Relaxed structures from a DFT study of these cases:
- an O vacancy near the interface of amorphous Al2O3 on amorphous InGaZn4O7
- an O vacancy with added H near the interface of amorphous Al2O3 on amorphous InGaZn4O7

They can include metastable forms and reference structures, such as a clean host or a free molecule. Learned potentials proposed many of the starting structures, and made any amorphous part.

A periodic cell (Al52Ga11HIn11O154Zn44, charge +3), relaxed in r2SCAN:
273
Lattice="11 0 0 0 11 0 0 0 25.5228" pbc="T T T"
Zn 3.492 4.336 0.031
O 5.434 3.787 0.148
Zn 0.579 1.372 0.2
O 8.598 7.762 0.206
Al 10.673 4.575 0.334
Zn 2.261 6.921 0.322
Zn 5.109 8.633 0.411
Ga 6.649 0.503 0.488
Zn 10.54 7.862 0.54
O 7.046 9.739 0.563
In 7.591 5.842 0.68
O 3.21 8.806 0.785
Zn 8.615 2.339 1.378
O 2.991 5.579 1.425
O 6.035 7.212 1.467
O 3.896 1.908 1.647
O 10.436 1.599 1.822
O 6.864 1.394 2.085
O 7.759 4.017 2.055
O 10.857 4.474 2.132
O 0.876 7.585 2.133
In 7.77 8.475 2.134
In 5.69 3.21 2.243
Zn 4.455 6.523 2.37
Zn 1.364 5.693 2.595
O 8.744 6.635 2.616
Zn 2.373 8.873 2.62
Zn 10.705 10.922 2.731
Ga 3.058 0.979 3.006
O 9.569 9.383 2.971
O 1.683 10.688 2.997
Zn 0.35 2.799 3.186
O 4.898 4.9 3.322
In 8.973 4.83 3.639
Zn 10.508 7.702 3.57
O 3.8 7.902 3.645
O 6.975 9.612 3.664
Zn 6.343 0.636 3.804
O 2.18 2.433 3.84
O 4.414 10.998 3.772
O 5.474 2.52 4.371
Zn 5.261 8.997 4.393
O 1.959 5.484 4.478
In 3.461 3.88 4.642
Ga 8.697 10.054 4.603
O 10.241 3.413 4.742
O 10.336 0.215 4.774
Zn 5.79 5.788 4.816
O 0.993 8.436 4.89
Zn 1.125 10.404 5.021
O 9.995 6.362 5.102
Zn 2.654 7.299 5.139
O 7.706 0.49 5.315
O 7.604 5.037 5.283
Zn 4.331 0.611 5.623
O 6.42 7.418 5.56
In 0.394 4.896 5.817
O 8.985 8.71 5.838
Zn 9.477 1.621 5.867
Ga 8.199 6.918 5.919
In 6.484 3.285 6.143
O 4.679 4.694 6.091
O 2.463 0.28 6.151
O 5.013 9.774 6.182
In 10.826 8.026 6.629
O 1.826 3.644 6.727
Zn 6.659 10.804 6.816
O 3.303 7.673 6.933
O 5.451 1.488 6.989
Zn 1.563 1.72 6.956
O 8.267 2.498 7.127
Zn 5.399 8.138 7.184
Zn 2.966 9.627 7.249
O 10.787 1.466 7.621
O 0.593 6.239 7.569
O 0.978 9.338 7.707
O 8.789 6.941 7.765
Zn 4.707 5.179 7.967
O 6.289 4.061 8.207
O 6.863 9.652 8.34
Zn 2.29 6.995 8.428
Zn 4.277 1.279 8.498
Zn 9.803 2.893 8.482
O 5.671 6.795 8.523
Ga 2.011 3.929 8.565
Zn 0.172 10.816 8.586
Zn 7.056 2.324 8.686
Zn 7.38 5.657 8.706
O 3.988 10.346 8.814
O 2.641 2.206 8.929
O 8.912 4.524 9.221
O 3.149 5.24 9.165
Zn 10.384 5.847 9.157
In 8.373 8.52 9.159
O 0.485 4.076 9.549
O 9.672 10.082 9.717
O 5.766 1.417 9.842
Zn 5.762 10.261 9.893
O 8.694 2.014 10.087
O 2.289 7.794 10.206
O 1.32 10.944 10.265
O 7.606 7.035 10.407
Zn 5.622 7.277 10.386
In 3.064 9.676 10.543
Ga 8.638 0.295 10.728
O 10.487 7.247 10.686
Ga 8.484 3.727 10.877
In 2.241 1.758 10.969
Zn 3.438 5.151 11.178
O 7.2 10.33 11.185
Ga 5.492 2.428 11.325
O 4.862 8.82 11.271
O 6.728 3.803 11.363
Zn 0.054 10.099 11.393
Zn 0.442 4.353 11.532
Ga 1.113 7.369 11.519
O 3.817 3.233 11.592
O 3.645 0.376 11.672
O 9.594 4.823 11.824
O 4.965 6.087 11.869
Zn 8.879 6.789 11.859
O 0.673 2.498 12.12
O 9.703 0.151 12.248
O 1.693 5.738 12.207
Zn 6.439 5.218 12.707
O 1.196 9.06 12.753
Zn 7.246 9.606 12.918
Ga 10.189 1.725 13.031
Zn 4.651 7.661 12.984
O 5.747 1.545 13.053
O 8.617 2.692 13.239
O 8.651 8.312 13.15
Al 4.197 0.555 13.313
O 7.973 5.918 13.667
Zn 10.362 8.595 13.746
Zn 4.238 3.33 13.773
Zn 9.342 4.596 13.794
O 2.973 7.394 13.996
O 3.199 1.694 14.093
Al 1.822 5.951 14.143
O 6.151 8.173 14.143
O 4.062 9.95 14.112
Ga 7.051 2.394 14.162
Zn 1.544 2.656 14.187
Al 2.471 9.028 14.221
O 6.088 4.029 14.28
O 0.079 4.151 14.327
O 2.846 4.494 14.318
O 0.3 7.045 14.285
O 0.086 1.274 14.505
O 6.944 10.494 14.648
Al 7.694 7.345 14.731
Al 5.502 9.58 15.233
O 9.101 8.017 15.744
O 7.625 1.826 15.863
O 2.11 9.481 15.937
Al 5.879 4.802 15.975
O 1.41 5.707 16.041
Al 10.928 6.837 16.006
Al 7.695 0.094 16.086
Al 10.54 1.167 16.139
Al 0.19 4.194 16.102
O 9.458 10.737 16.127
O 1.725 3.145 16.238
O 4.633 3.248 16.175
Al 3.095 4.33 16.164
O 4.332 5.745 16.157
O 6.998 6.421 16.206
H 1.765 10.414 16.152
O 5.255 0.146 16.54
O 9.906 5.486 16.479
O 5.757 8.747 16.772
O 10.238 2.822 16.869
O 7.298 4.141 16.889
Al 9.715 9.164 16.932
O 0.886 0.569 17.013
Al 4.824 1.775 17.107
O 0.208 8.211 17.105
Al 8.374 5.453 17.369
Al 7.769 2.584 17.535
Al 1.701 1.99 17.564
Al 3.684 6.194 17.74
Al 1.779 8.777 17.696
Al 6.408 7.43 17.85
O 7.504 10.757 17.807
O 3.318 1.495 17.99
O 3.074 4.585 18.026
Al 5.85 10.125 18.031
O 6.136 2.283 18.266
O 2.58 7.373 18.373
O 5.173 6.388 18.588
O 7.809 6.597 18.605
O 8.928 1.768 18.675
O 9.471 9.416 18.653
O 2.155 10.075 18.776
O 1.101 2.913 18.931
O 9.067 4.409 18.857
Al 10.245 3.032 18.967
Al 8.851 0.052 19.191
O 6.012 8.733 19.157
Al 3.288 0.31 19.309
O 5.021 0.045 19.392
Al 2.515 4.123 19.652
Al 5.717 3.035 19.785
O 1.142 5.37 19.95
O 0.731 8.401 20.039
Al 9.982 8.352 19.963
O 6.518 4.577 20.1
Al 8.265 5.499 20.09
O 3.941 3.026 20.181
O 10.619 0.277 20.254
Al 5.293 5.828 20.253
Al 2.025 7.024 20.252
O 9.542 6.762 20.439
Al 1.084 10.148 20.42
O 7.742 10.897 20.547
O 3.59 5.55 20.604
Al 5.058 8.565 20.625
O 2.39 0.356 20.813
O 10.437 3.099 20.827
Al 6.081 0.28 20.923
O 3.306 8.292 20.925
O 5.922 2.009 21.196
Al 0.448 4.494 21.325
O 5.882 7.109 21.283
O 9.331 9.051 21.455
Al 10.695 1.503 21.612
O 5.3 9.906 21.705
Al 4.314 2.559 21.911
O 2.066 3.841 21.901
O 8.31 5.521 21.979
O 1.802 6.649 22.08
Al 9.008 7.279 22.133
Al 8.452 10.468 22.172
O 0.884 10.019 22.367
O 9.216 1.148 22.489
Al 3.232 5.334 22.481
Al 2.299 0.287 22.601
Al 2.943 8.05 22.729
O 3.942 1.083 22.78
O 1.037 1.638 22.849
O 4.679 4.069 22.801
O 10.721 4.826 22.921
O 6.845 0.266 22.997
O 7.65 7.842 23.089
O 4.177 6.809 23.155
Al 5.965 7.189 23.162
O 10.42 7.495 23.233
Al 8.889 4.591 23.334
O 7.507 3.364 23.401
Al 5.064 10.498 23.42
Al 7.881 1.642 23.532
Al 10.668 9.26 23.491
O 3.231 9.804 23.477
Al 0.781 6.353 23.63
Al 1.573 3.278 23.68
O 9.016 9.91 23.82
Al 5.996 4.183 24.026
O 2.224 5.07 24.029
O 5.749 8.835 24.124
O 1.905 7.847 24.206
O 6.489 5.838 24.278
Al 7.746 8.877 24.555
O 2.968 2.723 24.655
Al 2.131 9.544 25.031
O 5.037 0.39 25.087
O 0.365 3.166 25.058
O 9.059 4.737 25.118
O 0.31 9.499 25.176
O 8.036 1.459 25.257
O 2.166 0.32 25.439
O 0.341 6.139 25.417
Al 3.608 1.366 25.501

A periodic cell (Al52Ga11HIn11O154Zn44, net moment 1 μB), relaxed in r2SCAN:
273
Lattice="11 0 0 0 11 0 0 0 25.5228" pbc="T T T"
Al 3.627 1.349 0.021
Zn 3.551 4.38 0.056
Zn 0.561 1.333 0.201
O 5.503 3.875 0.165
O 8.565 7.743 0.17
Al 10.681 4.568 0.35
Zn 2.23 6.97 0.401
Zn 5.087 8.628 0.392
Ga 6.645 0.49 0.519
Zn 10.511 7.887 0.467
O 7.015 9.722 0.58
In 7.563 5.805 0.683
O 3.204 8.844 0.793
Zn 8.611 2.304 1.419
O 2.983 5.589 1.442
O 6 7.195 1.431
O 3.941 1.871 1.68
O 10.417 1.549 1.808
O 6.867 1.361 2.117
O 7.743 3.973 2.056
O 10.847 4.458 2.137
O 0.874 7.591 2.091
In 7.741 8.438 2.131
In 5.689 3.19 2.277
Zn 4.455 6.508 2.39
O 8.671 6.575 2.547
Zn 1.348 5.676 2.596
Zn 2.367 8.886 2.638
Zn 10.691 10.886 2.761
Ga 3.047 0.957 3.033
O 9.542 9.338 2.961
O 1.663 10.678 3.006
Zn 0.317 2.763 3.172
O 4.863 4.868 3.327
Zn 10.502 7.674 3.537
In 8.932 4.803 3.637
O 3.791 7.899 3.629
O 6.957 9.587 3.657
Zn 6.316 0.616 3.844
O 2.148 2.418 3.801
O 4.396 10.971 3.795
O 5.467 2.491 4.385
Zn 5.252 8.971 4.428
O 1.935 5.468 4.461
Ga 8.658 10.017 4.611
O 10.182 3.353 4.711
In 3.409 3.842 4.675
O 10.289 0.17 4.768
Zn 5.736 5.766 4.825
O 0.953 8.411 4.843
O 9.943 6.336 5.024
Zn 2.612 7.285 5.095
Zn 1.074 10.372 5.089
O 7.557 5.019 5.272
O 7.673 0.444 5.351
O 6.363 7.404 5.549
Zn 4.301 0.571 5.663
In 0.355 4.833 5.768
Zn 9.432 1.595 5.877
Ga 8.143 6.875 5.893
O 8.925 8.673 5.853
O 4.647 4.674 6.089
O 2.441 0.257 6.152
In 6.446 3.258 6.159
O 5.024 9.775 6.2
In 10.792 8.008 6.591
O 1.841 3.587 6.666
O 3.262 7.718 6.857
Zn 6.632 10.798 6.884
O 5.403 1.47 7.036
Zn 1.507 1.665 6.98
O 8.197 2.474 7.129
Zn 5.338 8.138 7.201
O 0.579 6.206 7.437
Zn 2.859 9.623 7.353
O 10.708 1.471 7.59
O 0.84 9.459 7.575
O 8.701 6.853 7.726
Zn 4.648 5.114 7.968
O 6.226 4.035 8.215
Zn 2.322 6.849 8.276
O 6.744 9.625 8.412
Zn 4.213 1.215 8.541
Zn 9.708 2.883 8.486
Ga 1.963 3.849 8.524
O 5.559 6.761 8.511
Zn 0.061 10.844 8.636
Zn 6.971 2.314 8.723
Zn 7.281 5.635 8.76
O 2.547 2.129 8.914
Zn 10.257 5.748 8.908
O 3.834 10.325 8.921
O 3.098 5.143 9.149
In 8.326 8.483 9.091
O 8.791 4.488 9.275
O 0.391 4.026 9.432
O 9.492 10.121 9.672
O 5.667 1.422 9.9
O 2.34 7.728 9.954
Zn 5.644 10.227 10.006
O 8.563 2.044 10.062
O 10.422 7.107 10.297
O 1.128 10.961 10.314
O 7.486 7.057 10.375
Zn 5.49 7.276 10.36
Ga 8.494 0.343 10.737
In 2.823 9.631 10.668
In 2.139 1.715 10.977
Ga 8.412 3.714 10.972
Ga 1.042 7.276 11.134
Zn 3.435 5.121 11.192
O 4.739 8.837 11.228
O 7.064 10.44 11.323
Ga 5.406 2.475 11.361
O 6.629 3.871 11.386
Zn 0.391 4.435 11.381
Zn 10.726 9.95 11.382
O 3.712 3.203 11.56
Zn 8.902 6.853 11.683
O 3.476 0.32 11.801
O 9.559 4.905 11.824
O 4.912 6.137 11.933
O 0.668 2.663 12.131
O 1.691 5.778 12.108
O 9.644 0.347 12.176
O 1.039 8.796 12.197
O 9.169 8.62 12.532
Zn 6.407 5.285 12.761
Zn 4.748 7.853 12.94
Ga 10.181 1.86 13.015
Zn 7.577 9.614 12.965
O 5.641 1.63 13.124
O 8.551 2.764 13.067
Al 4.108 0.583 13.393
O 7.965 6.168 13.621
Zn 10.625 8.276 13.599
Zn 9.281 4.796 13.772
O 3.048 7.581 13.893
Zn 4.305 3.28 14.009
Al 2.052 6.105 14.033
Ga 7.1 2.377 14.143
Zn 1.525 2.797 14.117
O 6.314 8.336 14.098
O 3.134 1.711 14.224
O 0.217 1.24 14.347
O 6.2 4.054 14.34
O 2.765 4.472 14.261
O 4.238 10.05 14.319
O 0.39 6.796 14.379
O 10.732 3.913 14.477
O 7.199 10.659 14.608
Al 7.557 7.317 14.944
Al 2.924 8.977 14.922
H 1.385 9.823 14.859
Al 5.777 9.786 15.271
Al 0.341 0.113 15.586
O 7.811 1.88 15.804
O 9.01 7.933 15.757
O 9.745 10.458 15.944
Al 8.118 0.169 15.992
Al 5.944 4.781 16.049
O 4.609 3.214 16.136
O 4.393 5.668 16.061
O 1.94 5.997 16.119
Al 0.339 6.723 16.146
Al 10.861 3.892 16.196
Al 3.039 4.383 16.169
O 6.833 6.394 16.229
O 1.555 3.251 16.296
O 5.348 0.172 16.567
O 3.164 8.583 16.568
O 10.187 5.52 16.718
O 6.31 8.891 16.704
Al 9.737 8.979 16.946
O 7.456 4.183 16.954
O 0.384 8.293 17.003
O 0.958 0.546 17.07
Al 4.872 1.787 17.128
O 9.897 2.935 17.243
Al 8.006 2.57 17.52
Al 3.501 6.385 17.467
Al 1.669 2.01 17.569
Al 8.592 5.385 17.582
O 7.754 10.939 17.727
Al 6.411 7.449 17.796
Al 1.964 8.708 17.845
O 3.325 1.535 17.971
O 3.124 4.649 17.991
Al 6.079 10.23 17.994
O 6.209 2.358 18.204
O 5.023 6.547 18.462
O 7.785 6.606 18.582
O 2.427 7.215 18.608
O 9.52 9.408 18.659
O 2.24 10.067 18.878
O 8.828 1.869 19.043
O 1.111 2.918 18.965
Al 10.217 3.067 19.118
O 9.153 4.552 19.126
O 5.989 8.808 19.091
Al 8.959 0.112 19.238
O 5.124 0.144 19.346
Al 3.363 0.362 19.303
Al 2.536 4.159 19.565
Al 5.768 3.078 19.735
O 3.973 3.059 20.145
O 6.462 4.678 20.065
O 1.131 5.304 20.054
Al 5.198 5.911 20.1
O 0.749 8.413 20.142
Al 10.021 8.485 20.068
Al 8.177 5.619 20.179
O 10.69 0.252 20.271
Al 2.024 6.965 20.332
O 9.367 6.968 20.475
Al 1.195 10.15 20.452
O 3.57 5.551 20.637
Al 5.052 8.62 20.581
O 7.783 10.79 20.557
O 2.465 0.424 20.831
Al 6.14 0.322 20.898
O 10.517 3.036 20.951
O 3.321 8.314 20.977
O 5.964 2.055 21.164
O 5.869 7.136 21.199
Al 0.541 4.392 21.421
O 9.533 9.172 21.64
Al 10.751 1.435 21.677
O 5.307 9.961 21.668
Al 4.328 2.596 21.875
O 2.155 3.783 22.019
O 8.355 5.553 22.038
O 1.831 6.638 22.139
Al 9.037 7.296 22.199
Al 8.43 10.471 22.234
O 0.957 10.062 22.381
O 9.241 1.123 22.526
Al 3.278 5.32 22.515
Al 2.36 0.315 22.619
O 3.993 1.124 22.789
O 4.719 4.072 22.815
Al 2.98 8.053 22.758
O 1.076 1.618 22.933
O 6.848 0.303 22.981
O 10.766 4.827 22.964
O 7.636 7.943 23.005
Al 5.982 7.206 23.097
O 4.216 6.809 23.157
O 10.443 7.49 23.285
O 7.546 3.371 23.397
Al 8.941 4.583 23.355
Al 10.631 9.299 23.404
Al 5.078 10.534 23.4
O 3.268 9.823 23.49
Al 7.9 1.652 23.551
Al 0.822 6.351 23.672
Al 1.643 3.264 23.762
O 8.979 9.939 23.9
Al 6.037 4.211 24.014
O 2.272 5.08 24.084
O 5.756 8.85 24.105
O 6.546 5.87 24.215
O 1.948 7.849 24.237
Al 7.711 8.881 24.565
O 3.034 2.735 24.727
Al 2.126 9.556 25.02
O 5.054 0.394 25.087
O 0.401 3.159 25.096
O 9.07 4.719 25.133
O 0.305 9.52 25.111
O 8.012 1.464 25.274
O 0.34 6.137 25.433
O 2.179 0.323 25.451

A periodic cell (Al52Ga11HIn11O154Zn44, charge +3), relaxed in r2SCAN:
273
Lattice="11 0 0 0 11 0 0 0 25.5228" pbc="T T T"
Zn 3.521 4.364 0.046
Zn 0.592 1.379 0.197
O 5.468 3.83 0.162
O 8.605 7.765 0.197
Al 10.693 4.586 0.339
Zn 2.25 6.968 0.373
Zn 5.117 8.639 0.408
Ga 6.653 0.502 0.51
Zn 10.54 7.884 0.542
O 7.048 9.739 0.566
In 7.598 5.834 0.697
O 3.224 8.838 0.79
Zn 8.621 2.331 1.395
O 2.995 5.593 1.426
O 6.029 7.209 1.451
O 3.917 1.905 1.651
O 10.441 1.587 1.805
O 6.871 1.382 2.107
O 7.765 3.998 2.063
O 10.867 4.471 2.132
O 0.892 7.59 2.129
In 7.765 8.461 2.129
In 5.703 3.207 2.256
Zn 4.466 6.518 2.377
Zn 1.37 5.684 2.599
O 8.711 6.607 2.586
Zn 2.389 8.887 2.631
Zn 10.694 10.905 2.712
Ga 3.058 0.974 3.002
O 9.568 9.359 2.953
O 1.674 10.689 2.981
Zn 0.342 2.783 3.179
O 4.889 4.889 3.323
In 8.966 4.819 3.644
Zn 10.517 7.694 3.571
O 3.801 7.898 3.638
O 6.968 9.604 3.65
Zn 6.318 0.631 3.828
O 2.172 2.423 3.821
O 4.398 10.993 3.783
O 5.478 2.516 4.367
Zn 5.274 8.969 4.409
O 1.967 5.465 4.47
In 3.455 3.849 4.647
Ga 8.677 10.039 4.589
O 10.309 0.2 4.746
O 10.227 3.388 4.727
Zn 5.767 5.775 4.825
O 0.978 8.424 4.886
Zn 1.097 10.387 5.006
O 9.986 6.338 5.059
Zn 2.642 7.29 5.12
O 7.681 0.455 5.334
O 7.588 5.031 5.281
O 6.397 7.411 5.552
Zn 4.278 0.549 5.651
In 0.398 4.852 5.783
O 8.972 8.687 5.809
Zn 9.446 1.566 5.886
Ga 8.183 6.902 5.883
In 6.461 3.266 6.143
O 4.663 4.675 6.091
O 2.421 0.217 6.163
O 5.005 9.757 6.181
In 10.811 8.014 6.625
O 1.815 3.558 6.697
Zn 6.619 10.791 6.835
O 3.278 7.672 6.903
O 5.394 1.47 6.999
Zn 1.488 1.636 6.965
O 8.231 2.474 7.111
Zn 5.345 8.127 7.191
Zn 2.867 9.591 7.341
O 0.608 6.195 7.478
O 10.725 1.38 7.633
O 8.775 6.931 7.724
O 0.898 9.329 7.745
Zn 4.674 5.116 7.976
O 6.265 4.032 8.212
Zn 2.317 6.882 8.365
O 6.74 9.636 8.369
Zn 4.227 1.205 8.518
Zn 9.769 2.851 8.464
Ga 1.984 3.817 8.542
O 5.618 6.757 8.506
Zn 7.002 2.278 8.666
Zn 7.331 5.663 8.662
Zn 0.122 10.775 8.724
O 2.554 2.09 8.945
O 3.857 10.309 8.901
Zn 10.355 5.798 8.998
In 8.303 8.523 9.082
O 8.858 4.532 9.154
O 3.117 5.115 9.16
O 0.402 3.975 9.439
O 9.533 10.076 9.708
O 5.711 1.418 9.845
Zn 5.66 10.227 9.972
O 8.619 2.041 10.051
O 2.42 7.664 10.104
O 7.566 7.043 10.364
Zn 5.559 7.259 10.367
O 10.582 7.119 10.46
O 1.138 10.842 10.459
Ga 8.557 0.326 10.725
In 2.921 9.611 10.668
Ga 8.417 3.769 10.796
In 2.185 1.655 10.991
Zn 3.482 5.077 11.188
Ga 5.461 2.417 11.338
Ga 1.171 7.268 11.35
O 4.813 8.801 11.261
O 7.095 10.43 11.261
Zn 0.388 4.319 11.383
O 6.725 3.788 11.465
O 3.779 3.171 11.614
Zn 10.764 9.831 11.57
O 3.628 0.343 11.714
Zn 8.986 6.828 11.658
O 9.55 4.839 11.765
O 4.976 6.079 11.873
O 1.644 5.636 12.142
O 9.652 0.312 12.202
O 0.745 2.576 12.197
O 9.196 8.661 12.458
O 1.385 8.846 12.492
Zn 6.48 5.298 12.746
Zn 7.413 9.513 12.882
Ga 10.242 1.777 13.024
Zn 4.579 7.723 12.957
O 5.745 1.586 13.082
Al 4.229 0.411 13.348
O 8.733 2.809 13.384
Zn 9.362 4.694 13.724
O 8.088 6.164 13.668
Zn 4.352 3.179 13.871
O 2.988 7.087 13.924
Al 1.804 5.659 14.042
Ga 7.099 2.437 14.122
O 6.23 8.118 14.06
Zn 9.925 8.291 14.077
O 4.141 9.805 14.106
Zn 1.706 2.503 14.206
Al 2.046 8.501 14.189
O 3.334 1.527 14.285
O 6.172 4.093 14.326
O 2.854 4.262 14.326
O 0.18 4.561 14.291
O 0.174 1.311 14.493
O 0.538 7.478 14.599
O 6.978 10.435 14.582
Al 7.466 7.235 14.958
Al 5.549 9.52 15.171
O 8.831 8.17 15.714
O 7.498 1.777 15.819
H 2.856 10.004 15.819
O 2.264 9.238 15.903
Al 7.707 0.06 16.011
Al 0.115 4.152 16.041
O 9.468 10.736 16.023
Al 10.527 1.186 16.098
Al 5.871 4.717 16.058
O 1.584 5.641 16.071
O 4.646 3.219 16.195
Al 3.064 4.285 16.201
O 4.324 5.677 16.183
Al 0.272 6.783 16.232
O 1.623 3.112 16.279
O 6.895 6.321 16.314
O 9.974 2.857 16.549
O 5.217 0.077 16.555
O 10.014 5.597 16.567
O 5.934 8.727 16.721
O 7.381 4.12 16.935
Al 9.669 9.21 16.929
Al 4.837 1.729 17.106
O 0.18 8.279 17.145
O 0.641 0.656 17.268
Al 7.85 2.52 17.438
Al 8.469 5.4 17.471
Al 1.643 1.984 17.647
Al 3.644 6.179 17.736
Al 1.789 8.853 17.693
O 7.558 10.814 17.766
Al 6.404 7.41 17.887
O 3.297 1.508 17.984
Al 5.912 10.135 18.005
O 3.068 4.558 18.067
O 6.178 2.27 18.233
O 2.519 7.374 18.346
O 5.127 6.415 18.607
O 7.822 6.595 18.621
O 8.994 1.832 18.684
O 9.471 9.456 18.661
O 2.214 10.106 18.782
O 1.045 2.964 18.976
O 9.164 4.474 18.955
O 6.007 8.746 19.134
Al 8.92 0.111 19.203
Al 10.239 3.063 19.182
Al 3.338 0.341 19.322
O 5.071 0.073 19.376
Al 5.758 3.036 19.745
Al 2.529 4.145 19.714
O 1.138 5.407 19.978
Al 9.996 8.414 19.984
O 0.745 8.454 20.05
O 6.535 4.594 20.089
Al 8.27 5.55 20.14
O 3.975 3.025 20.185
O 10.646 0.328 20.286
Al 5.292 5.827 20.259
Al 2.015 7.059 20.259
Al 1.112 10.194 20.432
O 9.535 6.833 20.457
O 7.787 10.926 20.541
O 3.596 5.55 20.623
Al 5.071 8.574 20.618
O 2.426 0.386 20.821
Al 6.122 0.295 20.911
O 3.321 8.301 20.92
O 10.448 3.126 20.97
O 5.979 2.03 21.174
O 5.902 7.118 21.268
Al 0.472 4.554 21.382
O 9.384 9.107 21.491
Al 10.736 1.502 21.694
O 5.33 9.919 21.688
Al 4.387 2.57 21.906
O 2.08 3.866 21.899
O 8.337 5.552 21.998
O 1.814 6.675 22.091
Al 9.041 7.318 22.156
Al 8.465 10.495 22.192
O 0.902 10.07 22.377
O 9.241 1.159 22.532
Al 3.256 5.349 22.494
Al 2.346 0.308 22.615
Al 2.967 8.063 22.736
O 3.995 1.097 22.77
O 4.711 4.085 22.799
O 1.093 1.657 22.886
O 6.863 0.287 22.984
O 10.734 4.892 22.958
O 4.204 6.823 23.147
O 7.663 7.885 23.07
Al 5.99 7.207 23.155
O 10.447 7.535 23.253
O 7.527 3.382 23.404
Al 8.905 4.617 23.356
Al 5.093 10.512 23.412
Al 10.677 9.302 23.495
O 3.256 9.818 23.466
Al 7.891 1.661 23.55
Al 1.625 3.294 23.703
Al 0.804 6.386 23.656
O 9.023 9.935 23.845
Al 6.019 4.207 24.034
O 2.25 5.084 24.032
O 5.761 8.848 24.117
O 1.938 7.863 24.221
O 6.528 5.859 24.262
Al 7.757 8.889 24.563
O 3.027 2.746 24.657
Al 2.15 9.564 25.031
O 5.058 0.399 25.082
O 0.404 3.183 25.062
O 9.074 4.737 25.135
O 0.33 9.522 25.179
O 8.027 1.469 25.27
O 2.188 0.343 25.412
O 0.355 6.157 25.43
Al 3.635 1.377 25.506
